Relaxed surfaces of CrPt (P4/mmm)

Miller indices refer to the conventional cell with roughly a = 2.7 Å, c = 22.0 Å. A slab's termination, or an adsorbate's site, needn't be the most stable one. Unless it was free, the lattice is the bulk crystal's, which may come from another functional.

A (001) slab (12 Cr and 12 Pt atoms), relaxed in PBEsol with the first 12 atoms held:
24
Lattice="3.8334 0 0 0 3.8356 0 0 0 33.9558" pbc="T T F"
Cr 1.917 0 12.693
Cr 0 1.918 12.693
Cr 0 0 14.111
Cr 1.917 1.918 14.111
Cr 1.917 0 15.529
Cr 0 1.918 15.529
Pt 0 0 17.401
Pt 1.917 1.918 17.401
Cr 1.917 0 19.296
Cr 0 1.918 19.296
Pt 0 0 21.082
Pt 1.917 1.918 21.082
Pt 0 0 7.193
Pt 1.917 1.918 7.193
Cr 1.917 0 8.914
Cr 0 1.918 8.914
Pt 0 0 10.819
Pt 1.917 1.918 10.819
Pt 1.917 0 23.226
Pt 0 1.918 23.226
Cr 0 0 25.023
Cr 1.917 1.918 25.023
Pt 1.917 0 26.757
Pt 0 1.918 26.757
